Relaxed structures from a DFT study of these cases:
- the reaction Ga* + F* + Hacac(g) → Ga(acac)* + HF(g) at a top Ga atom (originally bonded to 3 N and 3 F) on GaN(0001), with three F for every four top Ga atoms
- the reaction Ga* + F* + Sn(acac)2(g) → Ga(acac)* + SnF(acac)(g) at a top Ga atom (originally bonded to 3 N and 3 F) on GaN(0001), with three F for every four top Ga atoms
- a top Ga atom (originally bonded to 3 N and 3 F) carrying 1 acac (the surface has 1 F fewer) on GaN(0001), with three F for every four top Ga atoms

They can include metastable forms and reference structures, such as a clean host or a free molecule. Learned potentials proposed many of the starting structures, and made any amorphous part.

A slab (C5F11Ga64H19N64O2), relaxed in r2SCAN+rVV10 with the first 76 atoms held:
165
Lattice="12.7081 0 0 -6.3541 11.0056 0 0 0 30" pbc="T T F"
H 1.577 0.924 6
H 4.777 0.924 6
H 7.931 0.924 6
H 11.131 0.924 6
H 0 3.655 6
H 6.354 3.655 6
H -1.6 6.427 6
H 1.6 6.427 6
H 4.754 6.427 6
H 7.954 6.427 6
H -3.177 9.158 6
H 3.177 9.158 6
N 1.592 0.915 7.02
N 4.763 0.915 7.02
N 7.946 0.915 7.02
N 11.117 0.915 7.02
N 0 3.672 7.02
N 3.177 3.668 6.953
N 6.354 3.672 7.02
N 9.531 3.668 6.953
N -1.585 6.418 7.02
N 1.586 6.418 7.02
N 4.769 6.418 7.02
N 7.94 6.418 7.02
N -3.177 9.175 7.02
N 0 9.171 6.953
N 3.177 9.175 7.02
N 6.354 9.171 6.953
Ga 0 1.834 7.64
Ga 6.354 1.834 7.64
Ga 3.177 1.913 7.603
Ga 9.531 1.913 7.603
Ga -1.657 4.546 7.603
Ga 1.657 4.546 7.603
Ga 4.697 4.546 7.603
Ga 8.011 4.546 7.603
Ga -3.177 7.337 7.64
Ga 3.177 7.337 7.64
Ga 0 7.416 7.603
Ga 6.354 7.416 7.603
Ga -4.834 10.049 7.603
Ga -1.52 10.049 7.603
Ga 1.52 10.049 7.603
Ga 4.834 10.049 7.603
N 0 1.834 9.559
N 3.177 1.834 9.559
N 6.354 1.834 9.559
N 9.531 1.834 9.559
N -1.589 4.586 9.559
N 1.589 4.586 9.559
N 4.766 4.586 9.559
N 7.943 4.586 9.559
N -3.177 7.337 9.559
N 0 7.337 9.559
N 3.177 7.337 9.559
N 6.354 7.337 9.559
N -4.766 10.088 9.559
N -1.589 10.088 9.559
N 1.589 10.088 9.559
N 4.766 10.088 9.559
Ga 1.589 0.917 10.197
Ga 4.766 0.917 10.197
Ga 7.943 0.917 10.197
Ga 11.12 0.917 10.197
Ga 0 3.668 10.197
Ga 3.177 3.668 10.197
Ga 6.354 3.668 10.197
Ga 9.531 3.668 10.197
Ga -1.589 6.42 10.197
Ga 1.588 6.42 10.197
Ga 4.765 6.42 10.197
Ga 7.943 6.42 10.197
Ga -3.177 9.171 10.197
Ga 0 9.171 10.197
Ga 3.177 9.171 10.197
Ga 6.354 9.171 10.197
N 1.576 0.909 12.134
N 4.768 0.915 12.127
N 7.963 0.9 12.126
N 11.129 0.93 12.13
N -0.007 3.666 12.148
N 3.163 3.673 12.133
N 6.357 3.666 12.125
N 1.583 6.425 12.142
N 4.769 6.429 12.126
N 3.184 9.162 12.131
N 6.369 9.163 12.13
N 9.515 3.672 12.154
N -1.594 6.423 12.156
N 7.935 6.411 12.151
N -3.165 9.179 12.151
N 0 9.183 12.162
Ga 3.166 1.822 12.73
Ga 6.378 1.821 12.726
Ga 4.768 4.598 12.727
Ga 0.002 1.83 12.816
Ga 9.54 1.831 12.798
Ga -1.601 4.572 12.786
Ga 1.573 4.594 12.784
Ga 7.927 4.581 12.829
Ga -3.202 7.348 12.784
Ga 3.184 7.333 12.79
Ga 6.351 7.345 12.815
Ga 0.005 7.352 12.788
Ga -4.768 10.08 12.814
Ga -1.585 10.103 12.832
Ga 1.61 10.077 12.809
Ga 4.784 10.091 12.761
N 6.412 1.805 14.63
N 3.158 1.833 14.669
N 9.546 1.838 14.732
N 1.589 4.587 14.749
N 4.749 4.597 14.658
N -3.212 7.345 14.736
N 3.175 7.318 14.713
N -4.776 10.073 14.746
N 4.784 10.103 14.666
N 0.012 1.839 14.761
N -1.608 4.585 14.756
N 7.868 4.555 14.806
N -0.015 7.348 14.764
N 6.338 7.342 14.753
N 1.626 10.06 14.764
N -1.584 10.166 14.809
Ga -1.622 6.433 15.141
Ga 3.195 3.656 15.152
Ga 4.789 1.042 15.292
Ga 6.251 3.595 15.295
Ga 3.229 9.151 15.339
Ga 1.585 0.894 15.379
Ga 7.977 0.904 15.354
Ga 11.124 0.91 15.364
Ga -0.007 3.661 15.417
Ga 9.494 3.653 15.425
Ga 1.596 6.429 15.399
Ga 4.756 6.43 15.394
Ga 7.898 6.417 15.436
Ga -3.199 9.195 15.443
Ga -0.002 9.205 15.438
Ga 6.3 9.17 15.426
F 4.959 2.636 16.576
O 4.184 8.773 16.9
F 11.141 0.661 17.107
F 2.058 0.894 17.081
F 7.672 0.975 17.087
F 4.994 5.919 17.068
F 1.751 6.448 17.145
F -2.742 8.941 17.12
O 6.948 9.084 17.148
F 9.557 3.652 17.167
F 0.102 3.778 17.155
F 8.121 6.364 17.172
F 0.207 9.103 17.171
C 4.146 8.999 18.185
C 6.624 9.014 18.396
H 2.376 10.126 18.372
H 2.157 8.392 18.554
C 2.824 9.222 18.802
C 5.324 9.005 18.909
H -4.314 8.111 19.061
H -4.289 9.857 19.109
C -4.918 8.988 19.311
H 2.895 9.345 19.879
H 5.235 9.068 19.983
H 7.494 8.961 20.355

A slab (C5F11Ga64H19N64O2), relaxed in r2SCAN+rVV10 with the first 76 atoms held:
165
Lattice="12.7081 0 0 -6.3541 11.0056 0 0 0 30" pbc="T T F"
H 1.577 0.924 6
H 4.777 0.924 6
H 7.931 0.924 6
H 11.131 0.924 6
H 0 3.655 6
H 6.354 3.655 6
H -1.6 6.427 6
H 1.6 6.427 6
H 4.754 6.427 6
H 7.954 6.427 6
H -3.177 9.158 6
H 3.177 9.158 6
N 1.592 0.915 7.02
N 4.763 0.915 7.02
N 7.946 0.915 7.02
N 11.117 0.915 7.02
N 0 3.672 7.02
N 3.177 3.668 6.953
N 6.354 3.672 7.02
N 9.531 3.668 6.953
N -1.585 6.418 7.02
N 1.586 6.418 7.02
N 4.769 6.418 7.02
N 7.94 6.418 7.02
N -3.177 9.175 7.02
N 0 9.171 6.953
N 3.177 9.175 7.02
N 6.354 9.171 6.953
Ga 0 1.834 7.64
Ga 6.354 1.834 7.64
Ga 3.177 1.913 7.603
Ga 9.531 1.913 7.603
Ga -1.657 4.546 7.603
Ga 1.657 4.546 7.603
Ga 4.697 4.546 7.603
Ga 8.011 4.546 7.603
Ga -3.177 7.337 7.64
Ga 3.177 7.337 7.64
Ga 0 7.416 7.603
Ga 6.354 7.416 7.603
Ga -4.834 10.049 7.603
Ga -1.52 10.049 7.603
Ga 1.52 10.049 7.603
Ga 4.834 10.049 7.603
N 0 1.834 9.559
N 3.177 1.834 9.559
N 6.354 1.834 9.559
N 9.531 1.834 9.559
N -1.589 4.586 9.559
N 1.589 4.586 9.559
N 4.766 4.586 9.559
N 7.943 4.586 9.559
N -3.177 7.337 9.559
N 0 7.337 9.559
N 3.177 7.337 9.559
N 6.354 7.337 9.559
N -4.766 10.088 9.559
N -1.589 10.088 9.559
N 1.589 10.088 9.559
N 4.766 10.088 9.559
Ga 1.589 0.917 10.197
Ga 4.766 0.917 10.197
Ga 7.943 0.917 10.197
Ga 11.12 0.917 10.197
Ga 0 3.668 10.197
Ga 3.177 3.668 10.197
Ga 6.354 3.668 10.197
Ga 9.531 3.668 10.197
Ga -1.589 6.42 10.197
Ga 1.588 6.42 10.197
Ga 4.765 6.42 10.197
Ga 7.943 6.42 10.197
Ga -3.177 9.171 10.197
Ga 0 9.171 10.197
Ga 3.177 9.171 10.197
Ga 6.354 9.171 10.197
N 1.562 0.9 12.126
N 4.768 0.915 12.127
N 7.949 0.908 12.134
N 11.113 0.93 12.131
N 3.174 3.668 12.126
N 6.368 3.672 12.131
N 9.538 3.667 12.15
N 4.759 6.428 12.126
N 7.954 6.427 12.141
N 3.162 9.16 12.128
N 6.347 9.165 12.133
N 0.015 3.669 12.153
N -1.586 6.423 12.155
N 1.602 6.41 12.151
N -3.176 9.182 12.16
N -0.013 9.181 12.153
Ga 3.153 1.82 12.718
Ga 6.364 1.823 12.737
Ga 4.762 4.597 12.728
Ga -0.01 1.831 12.804
Ga 9.527 1.829 12.81
Ga -1.577 4.572 12.788
Ga 1.605 4.58 12.829
Ga 7.96 4.596 12.78
Ga 0.026 7.348 12.778
Ga 3.181 7.344 12.821
Ga 6.348 7.333 12.784
Ga -3.18 7.354 12.794
Ga -4.788 10.077 12.809
Ga -1.591 10.104 12.835
Ga 1.589 10.078 12.814
Ga 4.747 10.091 12.759
N 3.117 1.801 14.621
N -0.018 1.838 14.738
N 6.37 1.839 14.675
N 4.781 4.593 14.661
N 7.946 4.593 14.744
N 0.039 7.342 14.73
N 6.357 7.318 14.709
N 1.6 10.071 14.746
N 4.745 10.103 14.664
N 9.515 1.838 14.758
N -1.569 4.586 14.759
N 1.662 4.553 14.805
N 3.197 7.341 14.758
N -3.158 7.352 14.768
N -4.803 10.059 14.764
N -1.592 10.169 14.813
Ga 6.343 3.663 15.146
Ga -1.552 6.436 15.144
Ga 4.739 1.046 15.299
Ga 3.278 3.588 15.293
Ga 6.3 9.151 15.334
Ga 1.555 0.904 15.351
Ga 7.943 0.892 15.38
Ga 11.111 0.909 15.365
Ga 0.037 3.653 15.428
Ga 9.537 3.66 15.414
Ga 1.634 6.415 15.434
Ga 4.779 6.428 15.395
Ga 7.937 6.433 15.397
Ga -3.173 9.208 15.444
Ga 0.023 9.193 15.443
Ga 3.234 9.169 15.43
F 4.537 2.618 16.588
O 5.33 8.774 16.891
F 11.077 0.656 17.107
F 7.433 0.863 17.072
F 1.857 0.971 17.085
F 4.583 5.92 17.074
F 7.794 6.451 17.144
F -0.453 8.893 17.109
O 2.567 9.089 17.147
F -0.03 3.662 17.17
F 9.399 3.746 17.152
F 1.436 6.359 17.173
F -3.388 9.109 17.177
C 5.368 8.98 18.181
C 2.891 9 18.394
H -5.563 10.095 18.375
H 7.354 8.358 18.544
C 6.691 9.19 18.798
C 4.19 8.978 18.906
H 1.118 8.096 19.049
H 1.096 9.842 19.114
C 1.724 8.969 19.308
H 6.621 9.306 19.876
H 4.281 9.025 19.981
H 2.019 8.931 20.352

A slab (C5F11Ga64H19N64O2), relaxed in r2SCAN+rVV10 with the first 76 atoms held:
165
Lattice="12.7081 0 0 -6.3541 11.0056 0 0 0 30" pbc="T T F"
H 1.577 0.924 6
H 4.777 0.924 6
H 7.931 0.924 6
H 11.131 0.924 6
H 0 3.655 6
H 6.354 3.655 6
H -1.6 6.427 6
H 1.6 6.427 6
H 4.754 6.427 6
H 7.954 6.427 6
H -3.177 9.158 6
H 3.177 9.158 6
N 1.592 0.915 7.02
N 4.763 0.915 7.02
N 7.946 0.915 7.02
N 11.117 0.915 7.02
N 0 3.672 7.02
N 3.177 3.668 6.953
N 6.354 3.672 7.02
N 9.531 3.668 6.953
N -1.585 6.418 7.02
N 1.586 6.418 7.02
N 4.769 6.418 7.02
N 7.94 6.418 7.02
N -3.177 9.175 7.02
N 0 9.171 6.953
N 3.177 9.175 7.02
N 6.354 9.171 6.953
Ga 0 1.834 7.64
Ga 6.354 1.834 7.64
Ga 3.177 1.913 7.603
Ga 9.531 1.913 7.603
Ga -1.657 4.546 7.603
Ga 1.657 4.546 7.603
Ga 4.697 4.546 7.603
Ga 8.011 4.546 7.603
Ga -3.177 7.337 7.64
Ga 3.177 7.337 7.64
Ga 0 7.416 7.603
Ga 6.354 7.416 7.603
Ga -4.834 10.049 7.603
Ga -1.52 10.049 7.603
Ga 1.52 10.049 7.603
Ga 4.834 10.049 7.603
N 0 1.834 9.559
N 3.177 1.834 9.559
N 6.354 1.834 9.559
N 9.531 1.834 9.559
N -1.589 4.586 9.559
N 1.589 4.586 9.559
N 4.766 4.586 9.559
N 7.943 4.586 9.559
N -3.177 7.337 9.559
N 0 7.337 9.559
N 3.177 7.337 9.559
N 6.354 7.337 9.559
N -4.766 10.088 9.559
N -1.589 10.088 9.559
N 1.589 10.088 9.559
N 4.766 10.088 9.559
Ga 1.589 0.917 10.197
Ga 4.766 0.917 10.197
Ga 7.943 0.917 10.197
Ga 11.12 0.917 10.197
Ga 0 3.668 10.197
Ga 3.177 3.668 10.197
Ga 6.354 3.668 10.197
Ga 9.531 3.668 10.197
Ga -1.589 6.42 10.197
Ga 1.588 6.42 10.197
Ga 4.765 6.42 10.197
Ga 7.943 6.42 10.197
Ga -3.177 9.171 10.197
Ga 0 9.171 10.197
Ga 3.177 9.171 10.197
Ga 6.354 9.171 10.197
N 4.783 0.917 12.15
N 7.951 0.913 12.129
N 11.124 0.909 12.131
N -0.004 3.669 12.113
N 3.199 3.659 12.114
N 6.374 3.652 12.134
N 9.535 3.671 12.142
N 1.582 6.429 12.115
N -0.013 9.169 12.121
N 3.189 9.161 12.13
N 1.602 0.929 12.155
N -1.614 6.412 12.153
N 4.747 6.43 12.152
N 7.918 6.429 12.157
N -3.189 9.177 12.159
N 6.36 9.176 12.175
Ga 1.603 4.58 12.702
Ga -0.006 7.34 12.742
Ga 1.593 10.071 12.744
Ga -0.009 1.843 12.765
Ga 3.206 1.846 12.794
Ga 6.378 1.823 12.808
Ga 9.54 1.832 12.778
Ga -1.581 4.562 12.786
Ga 4.786 4.578 12.751
Ga 7.947 4.588 12.802
Ga -3.208 7.345 12.8
Ga 3.147 7.346 12.81
Ga 6.325 7.343 12.841
Ga -4.768 10.108 12.839
Ga -1.587 10.086 12.804
Ga 4.759 10.087 12.825
N 1.634 4.577 14.581
N 1.573 10.054 14.644
N 9.543 1.839 14.709
N -0.029 1.885 14.683
N 4.814 4.558 14.67
N 7.96 4.59 14.737
N -0.025 7.329 14.684
N -1.579 10.082 14.744
N 6.413 1.809 14.769
N 3.243 1.878 14.769
N -1.55 4.552 14.77
N -3.207 7.334 14.771
N 6.268 7.33 14.828
N 3.076 7.351 14.767
N 4.736 10.099 14.768
N -4.765 10.168 14.829
Ga -1.59 6.4 15.158
Ga 8 0.859 15.302
Ga 1.58 1.075 15.289
Ga 3.177 3.755 15.345
Ga 1.512 6.332 15.345
Ga 4.623 6.362 15.311
Ga 0.009 9.159 15.336
Ga 4.81 0.906 15.393
Ga 11.123 0.938 15.378
Ga 0.133 3.712 15.402
Ga 6.385 3.661 15.368
Ga 9.533 3.656 15.37
Ga 7.895 6.406 15.431
Ga -3.174 9.196 15.433
Ga 6.319 9.201 15.449
Ga 3.127 9.225 15.461
F 1.496 2.763 16.61
F 3.334 5.316 16.632
F 0.344 5.434 16.645
O 8.797 0.049 16.843
F 0.489 8.837 17.019
F 11.461 1.116 17.104
F 9.621 3.619 17.13
F 6.163 3.684 17.115
O 3.655 8.552 17.135
F 4.852 0.891 17.154
F 7.878 6.384 17.181
F -2.929 9.047 17.16
F 6.45 9.294 17.2
C 8.781 0.091 18.145
H 7.013 1.205 18.429
H 8.497 2.161 18.43
C 3.678 8.953 18.367
C 8.056 1.216 18.769
C 3.079 10.11 18.869
H 5.452 8.013 18.962
H 4.014 7.013 19.148
C 4.403 8.027 19.274
H 8.079 1.169 19.854
H 3.115 10.241 19.94
H 4.335 8.325 20.316

A slab (C5F11Ga64H19N64O2), relaxed in r2SCAN+rVV10 with the first 76 atoms held:
165
Lattice="12.7081 0 0 -6.3541 11.0056 0 0 0 30" pbc="T T F"
H 1.577 0.924 6
H 4.777 0.924 6
H 7.931 0.924 6
H 11.131 0.924 6
H 0 3.655 6
H 6.354 3.655 6
H -1.6 6.427 6
H 1.6 6.427 6
H 4.754 6.427 6
H 7.954 6.427 6
H -3.177 9.158 6
H 3.177 9.158 6
N 1.592 0.915 7.02
N 4.763 0.915 7.02
N 7.946 0.915 7.02
N 11.117 0.915 7.02
N 0 3.672 7.02
N 3.177 3.668 6.953
N 6.354 3.672 7.02
N 9.531 3.668 6.953
N -1.585 6.418 7.02
N 1.586 6.418 7.02
N 4.769 6.418 7.02
N 7.94 6.418 7.02
N -3.177 9.175 7.02
N 0 9.171 6.953
N 3.177 9.175 7.02
N 6.354 9.171 6.953
Ga 0 1.834 7.64
Ga 6.354 1.834 7.64
Ga 3.177 1.913 7.603
Ga 9.531 1.913 7.603
Ga -1.657 4.546 7.603
Ga 1.657 4.546 7.603
Ga 4.697 4.546 7.603
Ga 8.011 4.546 7.603
Ga -3.177 7.337 7.64
Ga 3.177 7.337 7.64
Ga 0 7.416 7.603
Ga 6.354 7.416 7.603
Ga -4.834 10.049 7.603
Ga -1.52 10.049 7.603
Ga 1.52 10.049 7.603
Ga 4.834 10.049 7.603
N 0 1.834 9.559
N 3.177 1.834 9.559
N 6.354 1.834 9.559
N 9.531 1.834 9.559
N -1.589 4.586 9.559
N 1.589 4.586 9.559
N 4.766 4.586 9.559
N 7.943 4.586 9.559
N -3.177 7.337 9.559
N 0 7.337 9.559
N 3.177 7.337 9.559
N 6.354 7.337 9.559
N -4.766 10.088 9.559
N -1.589 10.088 9.559
N 1.589 10.088 9.559
N 4.766 10.088 9.559
Ga 1.589 0.917 10.197
Ga 4.766 0.917 10.197
Ga 7.943 0.917 10.197
Ga 11.12 0.917 10.197
Ga 0 3.668 10.197
Ga 3.177 3.668 10.197
Ga 6.354 3.668 10.197
Ga 9.531 3.668 10.197
Ga -1.589 6.42 10.197
Ga 1.588 6.42 10.197
Ga 4.765 6.42 10.197
Ga 7.943 6.42 10.197
Ga -3.177 9.171 10.197
Ga 0 9.171 10.197
Ga 3.177 9.171 10.197
Ga 6.354 9.171 10.197
N 7.957 0.926 12.13
N 11.137 0.917 12.142
N 6.36 3.647 12.14
N -0.012 3.679 12.132
N 3.187 3.656 12.116
N -1.616 6.405 12.124
N 1.585 6.439 12.102
N 7.891 6.412 12.137
N -3.174 9.172 12.148
N -0.002 9.175 12.113
N 3.202 9.172 12.129
N 1.602 0.918 12.175
N 4.784 0.914 12.156
N 9.542 3.682 12.155
N 4.736 6.423 12.154
N 6.365 9.169 12.183
Ga 1.6 4.6 12.71
Ga -3.216 7.314 12.735
Ga -0.019 7.332 12.718
Ga 1.603 10.08 12.734
Ga 3.209 1.85 12.796
Ga 6.38 1.822 12.814
Ga 9.55 1.843 12.783
Ga -0.002 1.859 12.786
Ga -1.583 4.592 12.839
Ga 4.769 4.573 12.769
Ga 7.938 4.578 12.801
Ga 6.31 7.33 12.844
Ga 3.142 7.355 12.812
Ga -4.752 10.079 12.827
Ga -1.57 10.08 12.789
Ga 4.769 10.093 12.837
N 1.633 4.646 14.584
N -3.274 7.281 14.639
N -0.054 7.329 14.613
N 1.586 10.08 14.628
N 0.018 1.902 14.736
N 9.567 1.853 14.719
N 4.775 4.54 14.69
N 7.934 4.567 14.742
N 6.41 1.796 14.788
N 3.242 1.871 14.779
N -1.559 4.616 14.844
N 6.236 7.311 14.839
N 3.071 7.381 14.759
N -1.545 10.064 14.751
N 4.766 10.111 14.784
N -4.699 10.094 14.856
Ga 1.613 0.999 15.217
Ga 8.023 0.869 15.297
Ga 1.481 6.416 15.347
Ga 4.581 6.354 15.337
Ga -1.616 6.512 15.329
Ga -3.076 9.057 15.316
Ga 0.059 9.108 15.311
Ga 4.808 0.896 15.388
Ga 11.145 0.949 15.397
Ga 6.355 3.654 15.373
Ga 9.535 3.676 15.39
Ga 0.147 3.777 15.419
Ga 3.118 3.764 15.4
Ga 7.872 6.392 15.379
Ga 3.123 9.232 15.48
Ga 6.324 9.17 15.466
F 1.625 3.027 16.637
F -1.92 8.036 16.64
F 3.406 5.419 16.672
F 0.333 5.547 16.662
O 8.829 0.012 16.837
F 0.968 8.544 16.804
F 4.754 0.677 17.146
F 11.459 1.112 17.131
F 6.125 3.63 17.125
F 8.073 6.513 17.124
O 3.852 8.586 17.106
F 9.517 3.572 17.153
F 6.632 9.303 17.2
C 8.836 0.041 18.141
C 3.813 8.943 18.345
H 7.068 1.164 18.436
H 8.558 2.103 18.465
C 8.108 1.155 18.784
C 3.151 10.065 18.856
H 5.6 8.04 18.964
H 4.184 7.004 19.106
C 4.546 8.024 19.255
H 8.123 1.086 19.868
H 3.165 10.179 19.93
H 4.448 8.305 20.3
